Relaxed structures from a DFT study of EtSH adsorbed on bare bixbyite In2O3(111)

They can include metastable forms and reference structures, such as a clean host or a free molecule. Learned potentials proposed many of the starting structures, and made any amorphous part.

A slab (C2H6In48O72S), relaxed in r2SCAN+rVV10 with the first 40 atoms held:
129
Lattice="14.3236 0 0 -7.1618 12.4046 0 0 0 29" pbc="T T F"
O -0.072 6.263 5
O 1.769 9.211 5
O -1.705 9.331 5
O 3.417 6.011 5.369
O -3.668 6.436 5.37
O 0.243 12.359 5.369
O 10.505 0.03 5.508
O 8.788 2.981 5.468
O 1.933 3.287 5.507
O 5.347 3.3 5.468
O 7.343 6.12 5.468
O 9.039 9.083 5.508
In -0.003 8.268 5.784
In 6.966 1.944 5.857
In 9.152 5.06 5.857
In 5.36 5.396 5.857
In -1.804 5.543 5.966
In 3.259 8.071 5.965
In -1.462 11.191 5.966
In 10.611 2.016 6.104
In 3.6 2.203 6.105
In 1.517 5.307 6.093
In 7.268 8.181 6.105
In -3.327 8.433 6.094
In 1.802 11.065 6.093
In 0.326 2.225 6.333
In -5.4 11.005 6.333
In 5.066 11.575 6.333
O 1.904 0.682 6.372
O 12.775 1.308 6.37
O 6.798 10.41 6.373
O 5.116 0.781 6.595
O 11.085 4.04 6.595
O 5.277 7.579 6.595
O -0.346 4.232 6.854
O 3.665 9.989 6.854
O -3.326 10.585 6.854
O 1.596 7.308 7.069
O -1.633 7.364 7.07
O 0.03 10.133 7.069
O 7.217 2.206 7.953
O 5.455 5.047 7.956
O 8.809 5.153 7.958
O 10.521 1.813 8.233
O 3.466 2.386 8.233
O 7.493 8.2 8.232
O 1.925 4.874 8.374
O -3.917 8.294 8.366
O 1.973 11.638 8.362
O 0.31 1.991 8.469
O -5.599 11.14 8.468
O 5.279 11.68 8.467
In 5.341 1.293 8.748
In 2.042 0.825 8.835
In 12.586 1.358 8.827
In 10.53 3.986 8.753
In 5.605 7.118 8.75
In 6.85 10.219 8.817
In -0.002 4.141 8.979
In 7.159 4.134 8.971
In -3.586 10.336 8.971
In 3.568 10.322 8.971
In 1.741 6.926 9.128
In -2.049 7.441 9.117
In 0.309 10.442 9.13
In 8.711 1.141 9.173
In 3.787 4.281 9.188
In 8.973 6.975 9.189
O -0.307 6.287 9.495
O 1.884 8.992 9.531
O -1.584 9.529 9.468
O -1.934 3.395 9.584
O 5.19 9.026 9.56
O -3.258 12.378 9.582
O 6.819 0.073 9.689
O 10.854 5.879 9.711
O 3.802 6.447 9.704
O 5.511 3.114 9.987
O 8.865 3.219 9.981
O 7.102 6.069 9.987
O 1.62 0.899 10.886
O 12.735 0.952 10.882
O 7.125 10.546 10.877
O 0.34 4.037 11.103
O -3.849 10.092 11.093
O 3.514 10.687 11.069
O 9.035 0.692 11.322
O 3.232 4.221 11.349
O 9.207 7.481 11.347
O 0.325 10.295 11.502
In -0.32 6.053 11.631
O 1.546 6.983 11.629
O -1.91 7.588 11.587
In -1.774 9.672 11.604
In 2.09 9.147 11.716
In 7.029 0.086 11.811
In 10.724 6.064 11.84
In 3.707 6.242 11.834
In 5.372 9.587 11.802
In 11.055 0.192 11.937
In -1.524 2.962 11.856
In -3.848 12.24 11.859
In 1.793 2.723 11.984
In 8.623 9.477 11.981
In 8.957 2.866 12.075
In 5.165 3.202 12.087
In 7.355 6.317 12.088
In 7.149 12.396 12.175
O -1.934 4.98 12.445
O 3.877 8.21 12.396
O 6.975 2.137 12.483
O 8.977 4.961 12.479
O 5.538 5.273 12.478
O -1.897 11.59 12.456
O 3.656 1.833 12.588
O 10.898 2.24 12.582
O 6.931 8.312 12.581
O 0.058 1.997 12.956
O -5.473 11.338 12.956
O 5.349 11.435 12.97
H 1.728 12.245 13.676
H 3.727 10.465 14.052
S 2.463 10.045 14.348
C 1.76 11.708 14.631
H 0.73 11.535 14.949
H 10.741 0.249 15.316
C 9.714 0.096 15.653
H 9.256 1.076 15.797
H 2.578 11.983 16.612

A slab (C2H6In48O72S), relaxed in r2SCAN+rVV10 with the first 40 atoms held:
129
Lattice="14.3236 0 0 -7.1618 12.4046 0 0 0 29" pbc="T T F"
O -0.072 6.263 5
O 1.769 9.211 5
O -1.705 9.331 5
O 3.417 6.011 5.369
O -3.668 6.436 5.37
O 0.243 12.359 5.369
O 10.505 0.03 5.508
O 8.788 2.981 5.468
O 1.933 3.287 5.507
O 5.347 3.3 5.468
O 7.343 6.12 5.468
O 9.039 9.083 5.508
In -0.003 8.268 5.784
In 6.966 1.944 5.857
In 9.152 5.06 5.857
In 5.36 5.396 5.857
In -1.804 5.543 5.966
In 3.259 8.071 5.965
In -1.462 11.191 5.966
In 10.611 2.016 6.104
In 3.6 2.203 6.105
In 1.517 5.307 6.093
In 7.268 8.181 6.105
In -3.327 8.433 6.094
In 1.802 11.065 6.093
In 0.326 2.225 6.333
In -5.4 11.005 6.333
In 5.066 11.575 6.333
O 1.904 0.682 6.372
O 12.775 1.308 6.37
O 6.798 10.41 6.373
O 5.116 0.781 6.595
O 11.085 4.04 6.595
O 5.277 7.579 6.595
O -0.346 4.232 6.854
O 3.665 9.989 6.854
O -3.326 10.585 6.854
O 1.596 7.308 7.069
O -1.633 7.364 7.07
O 0.03 10.133 7.069
O 7.221 2.2 7.956
O 5.453 5.053 7.958
O 8.801 5.148 7.953
O 10.518 1.809 8.233
O 3.471 2.389 8.232
O 7.489 8.205 8.235
O 1.934 4.866 8.366
O -3.909 8.294 8.362
O 1.972 11.634 8.374
O 0.308 1.985 8.467
O -5.597 11.137 8.466
O 5.277 11.678 8.469
In 10.529 3.98 8.749
In 2.043 0.823 8.816
In 5.352 1.295 8.75
In 12.582 1.356 8.833
In 5.603 7.127 8.753
In 6.85 10.222 8.827
In 0 4.131 8.969
In 7.16 4.133 8.971
In -3.566 10.333 8.97
In 3.571 10.333 8.978
In 1.738 6.91 9.116
In -2.041 7.451 9.13
In 0.286 10.449 9.129
In 8.717 1.139 9.189
In 3.792 4.284 9.189
In 8.976 6.974 9.176
O -0.303 6.268 9.467
O 1.865 8.996 9.495
O -1.574 9.538 9.534
O -1.933 3.395 9.58
O 5.183 9.033 9.583
O -3.255 12.387 9.559
O 6.834 0.069 9.705
O 10.846 5.87 9.692
O 3.802 6.461 9.711
O 5.513 3.116 9.987
O 8.867 3.216 9.988
O 7.101 6.068 9.983
O 1.623 0.899 10.875
O 12.729 0.953 10.884
O 7.127 10.554 10.882
O 0.344 4.024 11.09
O -3.857 10.104 11.066
O 3.49 10.681 11.103
O 9.047 0.688 11.349
O 3.238 4.234 11.348
O 9.205 7.478 11.331
O -1.92 7.537 11.51
In -0.328 6.03 11.6
O 1.542 6.955 11.585
In 2.073 9.101 11.632
O 0.333 10.25 11.632
In -1.816 9.638 11.721
In 7.059 0.087 11.835
In 10.73 6.046 11.815
In 3.707 6.257 11.84
In -3.831 12.265 11.799
In -1.518 2.95 11.855
In 8.625 9.479 11.94
In 5.353 9.605 11.855
In 11.064 0.192 11.984
In 1.801 2.73 11.98
In 8.963 2.871 12.087
In 5.171 3.212 12.088
In 7.36 6.323 12.078
In -7.153 12.398 12.175
O -1.929 4.963 12.448
O 3.81 8.24 12.445
O -1.894 11.654 12.397
O 6.983 2.158 12.478
O 8.983 4.971 12.49
O 5.536 5.294 12.478
O 3.656 1.847 12.579
O 10.904 2.251 12.588
O 6.927 8.318 12.575
O 0.076 1.997 12.954
O -5.418 11.322 12.968
O 5.398 11.458 12.955
H -4.471 7.85 13.841
H -3.832 10.418 14.036
H -2.298 6.642 14.384
S -2.823 9.553 14.353
C -3.876 8.102 14.726
C -3.017 6.927 15.156
H 10.677 6.058 15.352
H -4.567 8.403 15.512
H -2.463 7.162 16.065

A slab (C2H6In48O72S), relaxed in r2SCAN+rVV10 with the first 40 atoms held:
129
Lattice="14.3236 0 0 -7.1618 12.4046 0 0 0 29" pbc="T T F"
O -0.072 6.263 5
O 1.769 9.211 5
O -1.705 9.331 5
O 3.417 6.011 5.369
O -3.668 6.436 5.37
O 0.243 12.359 5.369
O 10.505 0.03 5.508
O 8.788 2.981 5.468
O 1.933 3.287 5.507
O 5.347 3.3 5.468
O 7.343 6.12 5.468
O 9.039 9.083 5.508
In -0.003 8.268 5.784
In 6.966 1.944 5.857
In 9.152 5.06 5.857
In 5.36 5.396 5.857
In -1.804 5.543 5.966
In 3.259 8.071 5.965
In -1.462 11.191 5.966
In 10.611 2.016 6.104
In 3.6 2.203 6.105
In 1.517 5.307 6.093
In 7.268 8.181 6.105
In -3.327 8.433 6.094
In 1.802 11.065 6.093
In 0.326 2.225 6.333
In -5.4 11.005 6.333
In 5.066 11.575 6.333
O 1.904 0.682 6.372
O 12.775 1.308 6.37
O 6.798 10.41 6.373
O 5.116 0.781 6.595
O 11.085 4.04 6.595
O 5.277 7.579 6.595
O -0.346 4.232 6.854
O 3.665 9.989 6.854
O -3.326 10.585 6.854
O 1.596 7.308 7.069
O -1.633 7.364 7.07
O 0.03 10.133 7.069
O 7.217 2.202 7.955
O 5.448 5.051 7.958
O 8.795 5.148 7.95
O 10.519 1.81 8.232
O 3.47 2.385 8.233
O 7.487 8.204 8.233
O 1.935 4.864 8.364
O -3.908 8.301 8.37
O 1.975 11.639 8.371
O 0.309 1.985 8.467
O -5.592 11.133 8.472
O 5.279 11.679 8.469
In 5.347 1.293 8.75
In 10.527 3.981 8.746
In 2.044 0.821 8.822
In 12.583 1.359 8.832
In 5.599 7.126 8.753
In 6.851 10.219 8.825
In 0 4.131 8.97
In 7.156 4.135 8.971
In -3.564 10.333 8.986
In 3.574 10.335 8.976
In 1.736 6.909 9.115
In -2.043 7.451 9.131
In 0.295 10.454 9.123
In 8.717 1.144 9.183
In 3.79 4.282 9.19
In 8.972 6.975 9.174
O -0.301 6.267 9.463
O 1.867 8.997 9.491
O -1.565 9.548 9.527
O -1.935 3.397 9.58
O 5.181 9.032 9.581
O -3.255 12.381 9.573
O 6.833 0.072 9.698
O 10.837 5.867 9.684
O 3.797 6.461 9.712
O 5.51 3.114 9.989
O 8.864 3.218 9.984
O 7.093 6.069 9.982
O 1.628 0.908 10.877
O 12.726 0.959 10.883
O 7.127 10.549 10.878
O 0.34 4.031 11.093
O -3.828 10.092 11.115
O 3.493 10.684 11.098
O 9.047 0.697 11.343
O 3.235 4.235 11.349
O 9.194 7.484 11.321
O -1.936 7.536 11.464
In -0.338 6.036 11.6
O 1.536 6.963 11.588
In 2.081 9.103 11.625
O 0.355 10.273 11.625
In -1.771 9.641 11.706
In 7.056 0.106 11.821
In 10.722 6.049 11.806
In 3.703 6.258 11.84
In -3.835 12.262 11.826
In -1.522 2.959 11.857
In 5.354 9.608 11.854
In 11.062 0.196 11.981
In 1.797 2.733 11.984
In 8.623 9.484 11.955
In 8.963 2.878 12.084
In 5.166 3.216 12.09
In 7.355 6.331 12.076
In 0.002 0.001 12.165
O 3.812 8.242 12.445
O -1.885 11.662 12.415
O 6.981 2.166 12.482
O -1.938 4.973 12.45
O 8.976 4.976 12.479
O 5.531 5.298 12.48
O 3.653 1.851 12.595
O 10.901 2.254 12.587
O 6.924 8.323 12.587
O 0.069 2.003 12.954
O -5.448 11.342 12.955
O 5.392 11.461 12.953
H -4.246 7.966 13.717
H -3.826 10.365 14.378
S -1.69 9.22 14.45
H -1.294 10.507 14.476
C -4.248 8.276 14.769
C -3.426 9.534 14.963
H 9.038 8.462 15.055
H -3.873 7.437 15.358
H -3.395 9.822 16.013

A slab (C2H6In48O72S), relaxed in r2SCAN+rVV10 with the first 40 atoms held:
129
Lattice="14.3236 0 0 -7.1618 12.4046 0 0 0 29" pbc="T T F"
O -0.072 6.263 5
O 1.769 9.211 5
O -1.705 9.331 5
O 3.417 6.011 5.369
O -3.668 6.436 5.37
O 0.243 12.359 5.369
O 10.505 0.03 5.508
O 8.788 2.981 5.468
O 1.933 3.287 5.507
O 5.347 3.3 5.468
O 7.343 6.12 5.468
O 9.039 9.083 5.508
In -0.003 8.268 5.784
In 6.966 1.944 5.857
In 9.152 5.06 5.857
In 5.36 5.396 5.857
In -1.804 5.543 5.966
In 3.259 8.071 5.965
In -1.462 11.191 5.966
In 10.611 2.016 6.104
In 3.6 2.203 6.105
In 1.517 5.307 6.093
In 7.268 8.181 6.105
In -3.327 8.433 6.094
In 1.802 11.065 6.093
In 0.326 2.225 6.333
In -5.4 11.005 6.333
In 5.066 11.575 6.333
O 1.904 0.682 6.372
O 12.775 1.308 6.37
O 6.798 10.41 6.373
O 5.116 0.781 6.595
O 11.085 4.04 6.595
O 5.277 7.579 6.595
O -0.346 4.232 6.854
O 3.665 9.989 6.854
O -3.326 10.585 6.854
O 1.596 7.308 7.069
O -1.633 7.364 7.07
O 0.03 10.133 7.069
O 7.218 2.2 7.957
O 5.452 5.051 7.958
O 8.801 5.149 7.954
O 10.518 1.811 8.233
O 3.472 2.388 8.232
O 7.489 8.203 8.235
O 1.935 4.863 8.365
O -3.909 8.296 8.366
O 1.974 11.637 8.373
O 0.308 1.985 8.467
O -5.597 11.138 8.467
O 5.279 11.678 8.47
In 2.045 0.824 8.819
In 5.351 1.293 8.751
In 12.581 1.358 8.832
In 10.528 3.984 8.752
In 5.603 7.126 8.754
In 6.852 10.219 8.831
In 0 4.13 8.969
In 7.159 4.134 8.973
In -3.572 10.334 8.975
In 3.574 10.333 8.977
In 1.739 6.908 9.115
In -2.042 7.449 9.13
In 0.291 10.452 9.123
In 8.717 1.141 9.188
In 3.792 4.282 9.19
In 8.974 6.976 9.182
O -0.301 6.266 9.461
O 1.865 8.995 9.492
O -1.573 9.546 9.521
O -1.935 3.397 9.582
O 5.181 9.031 9.582
O -3.253 12.385 9.566
O 6.833 0.068 9.707
O 10.842 5.872 9.7
O 3.801 6.459 9.712
O 5.512 3.114 9.989
O 8.865 3.214 9.986
O 7.098 6.068 9.986
O 1.626 0.905 10.874
O 12.725 0.957 10.883
O 7.131 10.543 10.885
O 0.339 4.026 11.092
O -3.853 10.107 11.082
O 3.489 10.681 11.099
O 3.235 4.229 11.349
O 9.199 7.484 11.333
O 9.044 0.69 11.35
O -1.907 7.544 11.486
In -0.331 6.03 11.594
O 1.542 6.955 11.587
In 2.078 9.099 11.625
O 0.342 10.254 11.632
In -1.796 9.652 11.694
In 7.055 0.091 11.834
In 10.723 6.063 11.828
In 3.707 6.255 11.84
In -3.836 12.257 11.814
In -1.524 2.958 11.858
In 5.354 9.604 11.855
In 11.06 0.193 11.982
In 1.798 2.728 11.982
In 8.627 9.474 11.974
In 8.961 2.874 12.086
In 5.167 3.21 12.089
In 7.358 6.326 12.083
In 7.162 12.401 12.162
O 3.81 8.239 12.447
O -1.89 11.645 12.419
O 6.979 2.156 12.485
O -1.935 4.977 12.456
O 8.977 4.97 12.478
O 5.532 5.292 12.482
O 3.654 1.842 12.594
O 10.901 2.252 12.587
O 6.919 8.316 12.584
O 0.069 2 12.954
O -5.446 11.342 12.962
O 5.391 11.459 12.953
S -3.012 8.974 14.127
H -4.044 10.979 14.675
H -2.047 8.343 14.823
H -2.323 11.055 15.085
C -3.225 10.454 15.178
C -3.574 10.1 16.608
H -4.487 9.507 16.657
H -2.772 9.543 17.096
H -3.736 11.019 17.174

A slab (C2H6In48O72S), relaxed in r2SCAN+rVV10 with the first 40 atoms held:
129
Lattice="14.3236 0 0 -7.1618 12.4046 0 0 0 29" pbc="T T F"
O -0.072 6.263 5
O 1.769 9.211 5
O -1.705 9.331 5
O 3.417 6.011 5.369
O -3.668 6.436 5.37
O 0.243 12.359 5.369
O 10.505 0.03 5.508
O 8.788 2.981 5.468
O 1.933 3.287 5.507
O 5.347 3.3 5.468
O 7.343 6.12 5.468
O 9.039 9.083 5.508
In -0.003 8.268 5.784
In 6.966 1.944 5.857
In 9.152 5.06 5.857
In 5.36 5.396 5.857
In -1.804 5.543 5.966
In 3.259 8.071 5.965
In -1.462 11.191 5.966
In 10.611 2.016 6.104
In 3.6 2.203 6.105
In 1.517 5.307 6.093
In 7.268 8.181 6.105
In -3.327 8.433 6.094
In 1.802 11.065 6.093
In 0.326 2.225 6.333
In -5.4 11.005 6.333
In 5.066 11.575 6.333
O 1.904 0.682 6.372
O 12.775 1.308 6.37
O 6.798 10.41 6.373
O 5.116 0.781 6.595
O 11.085 4.04 6.595
O 5.277 7.579 6.595
O -0.346 4.232 6.854
O 3.665 9.989 6.854
O -3.326 10.585 6.854
O 1.596 7.308 7.069
O -1.633 7.364 7.07
O 0.03 10.133 7.069
O 7.234 2.195 7.965
O 5.447 5.045 7.97
O 8.797 5.135 7.96
O 10.509 1.816 8.235
O 3.477 2.377 8.247
O 7.488 8.204 8.248
O 1.93 4.869 8.386
O -3.914 8.297 8.402
O 1.974 11.639 8.391
O 0.308 1.987 8.488
O -5.586 11.134 8.487
O 5.291 11.676 8.484
In 5.382 1.302 8.726
In 10.528 3.982 8.748
In 2.044 0.828 8.772
In 12.565 1.378 8.773
In 5.593 7.126 8.757
In 6.855 10.22 8.806
In 7.153 4.127 8.984
In -0.006 4.151 8.974
In -3.582 10.317 8.966
In 3.576 10.335 8.983
In 1.746 6.919 9.113
In -2.042 7.432 9.12
In 0.293 10.456 9.117
In 8.719 1.142 9.203
In 3.793 4.281 9.196
In 8.969 6.935 9.15
O -0.298 6.296 9.522
O 1.867 9.001 9.521
O -1.601 9.543 9.549
O -3.226 12.367 9.528
O -1.932 3.405 9.586
O 5.22 9.051 9.634
O 6.818 0.058 9.75
O 10.868 5.867 9.71
O 3.8 6.466 9.741
O 5.513 3.095 10.011
O 8.868 3.223 10.01
O 7.081 6.061 10.002
O 12.65 0.98 10.835
O 1.672 0.838 10.889
O 7.219 10.58 10.923
O 0.335 4.022 11.107
O 3.503 10.681 11.125
O -3.915 10.209 11.218
O 9.207 7.413 11.287
O 9.05 0.7 11.36
O 3.251 4.197 11.366
O -1.939 7.578 11.633
In -3.646 12.363 11.646
In -0.315 6.051 11.655
O 1.561 6.956 11.653
In 2.09 9.094 11.658
In -1.746 9.647 11.685
O 0.356 10.265 11.66
In -1.551 2.982 11.841
In 10.736 6.021 11.843
In 8.626 9.327 11.829
In 7.086 0.069 11.879
In 3.695 6.248 11.871
In 5.352 9.594 11.861
In 14.225 0.075 11.95
In 11.031 0.193 12.002
In 1.795 2.733 11.97
In 8.959 2.869 12.11
In 5.183 3.212 12.111
In 7.345 6.273 12.097
O 6.974 2.13 12.53
O -1.914 4.972 12.486
O 8.983 4.963 12.528
O 5.518 5.288 12.536
O 3.837 8.243 12.483
O -1.884 11.588 12.514
O 10.909 2.245 12.626
O 6.962 8.321 12.617
O 3.648 1.818 12.651
O 0.068 1.954 12.924
O 5.447 11.472 12.933
O -5.416 11.569 13.293
S -5.128 12.183 14.692
H 6.53 10.991 14.889
H -3.825 11.822 14.89
H -5.511 10.006 15.546
C -5.84 11 15.857
C 6.972 11.141 15.877
H 6.676 12.13 16.228
H 6.555 10.394 16.554
H -5.379 11.244 16.82

A slab (C2H6In48O72S), relaxed in r2SCAN+rVV10 with the first 40 atoms held:
129
Lattice="14.3236 0 0 -7.1618 12.4046 0 0 0 29" pbc="T T F"
O -0.072 6.263 5
O 1.769 9.211 5
O -1.705 9.331 5
O 3.417 6.011 5.369
O -3.668 6.436 5.37
O 0.243 12.359 5.369
O 10.505 0.03 5.508
O 8.788 2.981 5.468
O 1.933 3.287 5.507
O 5.347 3.3 5.468
O 7.343 6.12 5.468
O 9.039 9.083 5.508
In -0.003 8.268 5.784
In 6.966 1.944 5.857
In 9.152 5.06 5.857
In 5.36 5.396 5.857
In -1.804 5.543 5.966
In 3.259 8.071 5.965
In -1.462 11.191 5.966
In 10.611 2.016 6.104
In 3.6 2.203 6.105
In 1.517 5.307 6.093
In 7.268 8.181 6.105
In -3.327 8.433 6.094
In 1.802 11.065 6.093
In 0.326 2.225 6.333
In -5.4 11.005 6.333
In 5.066 11.575 6.333
O 1.904 0.682 6.372
O 12.775 1.308 6.37
O 6.798 10.41 6.373
O 5.116 0.781 6.595
O 11.085 4.04 6.595
O 5.277 7.579 6.595
O -0.346 4.232 6.854
O 3.665 9.989 6.854
O -3.326 10.585 6.854
O 1.596 7.308 7.069
O -1.633 7.364 7.07
O 0.03 10.133 7.069
O 7.204 2.215 7.949
O 8.804 5.184 7.943
O 5.448 5.051 7.954
O 10.524 1.824 8.228
O 3.477 2.382 8.233
O 7.486 8.21 8.233
O 1.978 11.642 8.344
O 1.925 4.86 8.379
O -3.919 8.297 8.36
O 0.278 1.966 8.483
O -5.603 11.139 8.474
O 5.282 11.678 8.473
In 10.534 3.997 8.749
In 5.598 7.114 8.739
In 2.052 0.831 8.802
In 5.365 1.271 8.783
In 6.849 10.218 8.801
In 12.55 1.333 8.906
In -0.009 4.119 8.983
In 7.156 4.154 8.963
In -3.579 10.334 8.968
In 3.569 10.358 8.978
In 8.691 1.162 9.129
In 1.74 6.912 9.119
In -2.046 7.446 9.115
In 0.305 10.469 9.132
In 3.79 4.273 9.191
In 8.973 6.981 9.182
O -0.312 6.27 9.482
O 1.92 8.995 9.485
O -1.584 9.529 9.458
O -1.942 3.368 9.628
O 5.18 9.022 9.553
O -3.265 12.374 9.572
O 10.861 5.886 9.709
O 3.805 6.447 9.714
O 6.831 0.063 9.758
O 5.513 3.123 9.983
O 8.865 3.306 9.953
O 7.093 6.09 9.983
O 1.651 0.933 10.855
O 7.074 10.561 10.881
O 12.623 0.869 10.991
O 0.332 4.026 11.108
O -3.841 10.099 11.091
O 3.579 10.679 11.133
O 9.082 0.817 11.15
O 9.198 7.506 11.335
O 3.241 4.215 11.353
O 0.37 10.214 11.46
In -0.33 6.042 11.616
O 1.55 6.952 11.584
O -1.907 7.593 11.573
In 2.104 9.097 11.634
In -1.751 9.682 11.595
In 5.355 9.506 11.744
In 10.727 6.086 11.838
In 3.702 6.227 11.84
In -3.788 12.249 11.841
In -1.558 2.951 11.885
In 7.22 0.041 11.987
In 1.806 2.739 11.987
In 8.96 2.91 12.035
In 8.624 9.498 11.96
In 0.047 0.04 12.051
In 10.865 0.195 12.133
In 5.197 3.188 12.087
In 7.359 6.322 12.081
O -1.938 4.988 12.45
O 3.826 8.212 12.443
O -1.84 11.595 12.415
O 7.01 2.173 12.49
O 8.985 5.001 12.488
O 5.538 5.285 12.477
O 3.665 1.836 12.589
O 6.921 8.326 12.575
O 10.878 2.298 12.652
O 0.06 1.988 12.941
O -5.473 11.367 12.912
O 5.462 11.398 13.069
S 1.865 11.76 13.852
H 5.496 11.283 14.025
H 8.623 1.533 14.812
H 11.085 1.232 15.056
C 9.027 0.598 15.206
C 10.408 0.797 15.796
H 8.325 0.224 15.952
H 3.66 12.256 16.151
H 10.358 1.484 16.644
